Relaxed structures: F-43m GaAs(110) on R-3m Ba3V2O8(01-12)

2 cells of GaAs(110) on 1 of Ba3V2O8(01-12), with [001] along [2-1-10]; the film is strained by +1.8% and −1.9% in the plane and −0.2% along its normal. The learned potential PET-MAD placed the film on the substrate, for up to three pairs of terminations. DFT then relaxed up to 6 Å on each side of the interface, with the rest of the substrate held and the rest of the film rigid, and the same atoms of each slab alone.

The interface (24 As, 12 Ba, 24 Ga, 32 O and 8 V atoms), relaxed in r2SCAN+rVV10:
100
Lattice="5.7508 0 0 0 7.8337 0 0 0 56" pbc="T T F"
O 5.738 6.183 7.183
Ba 2.868 5.485 7.752
O 5.718 1.034 7.992
V 5.741 7.279 8.475
O 1.462 3.849 9.284
O 4.288 3.852 9.288
O 1.448 7.022 9.421
O 4.303 7.007 9.443
Ba 2.883 1.533 9.514
V 0 3.64 10.16
O 0.001 2.114 10.919
Ba 2.877 5.387 11.269
O 0 4.824 11.408
O 2.874 0.279 11.84
Ba 0.001 7.557 11.997
O 2.877 3.012 12.337
V 2.875 1.482 13.062
O 1.476 5.928 13.756
O 4.274 5.928 13.756
Ba 0 3.612 13.899
O 1.476 1.297 14.041
O 4.274 1.297 14.041
V 2.875 5.742 14.735
O 2.875 4.199 15.457
Ba 0 7.494 15.748
O 2.875 6.955 15.951
O 0 2.38 16.357
Ba 2.875 1.841 16.56
O 0 5.136 16.851
V 0 3.593 17.573
O 1.399 0.205 18.267
O 4.352 0.205 18.267
Ba 2.875 5.723 18.41
O 1.399 3.407 18.552
O 4.352 3.407 18.552
V 0 0.019 19.246
O 5.741 6.288 19.895
Ba 2.868 1.755 20.312
O 0.01 1.189 20.511
O 2.869 4.47 20.829
Ba 5.739 3.954 21.002
O 2.845 7.229 21.322
V 2.847 5.689 22.042
O 4.252 2.237 22.824
O 1.383 5.48 22.894
O 4.293 5.519 22.928
O 1.535 2.164 23.035
Ba 5.718 7.768 22.996
V 2.981 2.077 23.95
Ba 5.69 3.996 24.523
O 3.245 0.576 24.78
O 3.138 3.423 25.021
As 1.221 6.027 26.497
Ga 2.595 0.17 26.648
As 0.971 1.927 26.678
Ga 2.416 3.886 26.852
Ga 5.606 5.976 28.528
As 4.082 0.045 28.59
As 4.122 3.997 28.591
Ga 5.499 1.987 28.721
Ga 2.646 0.035 30.591
As 1.234 2.025 30.637
Ga 2.668 4.005 30.59
As 1.182 5.932 30.593
As 4.08 0.061 32.592
Ga 5.529 2.019 32.592
As 4.08 3.978 32.592
Ga 5.529 5.935 32.592
Ga 2.654 0.06 34.586
As 1.204 2.019 34.586
Ga 2.654 3.977 34.586
As 1.204 5.936 34.586
As 4.08 0.061 36.579
Ga 5.529 2.019 36.579
As 4.08 3.978 36.579
Ga 5.529 5.935 36.579
Ga 2.654 0.06 38.572
As 1.204 2.019 38.572
Ga 2.654 3.977 38.572
As 1.204 5.936 38.572
As 4.08 0.061 40.566
Ga 5.529 2.019 40.566
As 4.08 3.978 40.566
Ga 5.529 5.935 40.566
Ga 2.654 0.06 42.559
As 1.204 2.019 42.559
Ga 2.654 3.977 42.559
As 1.204 5.936 42.559
Ga 5.514 2.018 44.534
Ga 5.514 5.935 44.534
As 4.054 0.06 44.567
As 4.054 3.977 44.567
As 1.215 2.014 46.525
As 1.215 5.931 46.525
Ga 2.67 0.056 46.629
Ga 2.67 3.973 46.629
Ga 5.121 2.01 48.088
Ga 5.121 5.927 48.088
As 3.906 0.051 48.77
As 3.906 3.968 48.77

The strained slab of F-43m GaAs(110) alone (24 As and 24 Ga atoms), relaxed in r2SCAN+rVV10:
48
Lattice="5.7508 0 0 0 7.8337 0 0 0 35.84" pbc="T T F"
As 1.012 1.994 6.726
As 1.01 5.911 6.726
Ga 2.228 0.035 7.407
Ga 2.226 3.954 7.407
Ga 5.527 2 8.866
Ga 5.526 5.916 8.867
As 4.071 0.042 8.969
As 4.071 3.957 8.969
As 1.164 2.004 10.928
As 1.164 5.92 10.927
Ga 2.625 0.045 10.962
Ga 2.625 3.962 10.961
As 4.062 0.046 12.936
Ga 5.511 2.003 12.936
As 4.062 3.963 12.936
Ga 5.511 5.92 12.936
Ga 2.636 0.045 14.93
As 1.187 2.004 14.93
Ga 2.636 3.962 14.93
As 1.187 5.921 14.93
As 4.062 0.046 16.923
Ga 5.511 2.003 16.923
As 4.062 3.963 16.923
Ga 5.511 5.92 16.923
Ga 2.636 0.045 18.916
As 1.187 2.004 18.916
Ga 2.636 3.962 18.916
As 1.187 5.921 18.916
As 4.062 0.046 20.91
Ga 5.511 2.003 20.91
As 4.062 3.963 20.91
Ga 5.511 5.92 20.91
Ga 2.636 0.045 22.903
As 1.187 2.004 22.903
Ga 2.636 3.962 22.903
As 1.187 5.921 22.903
As 4.037 0.045 24.911
Ga 5.497 2.003 24.878
As 4.037 3.962 24.911
Ga 5.497 5.92 24.878
As 1.198 1.999 26.869
As 1.198 5.916 26.869
Ga 2.652 0.041 26.973
Ga 2.652 3.958 26.973
Ga 5.104 1.995 28.432
Ga 5.104 5.912 28.432
As 3.889 0.036 29.114
As 3.889 3.953 29.114
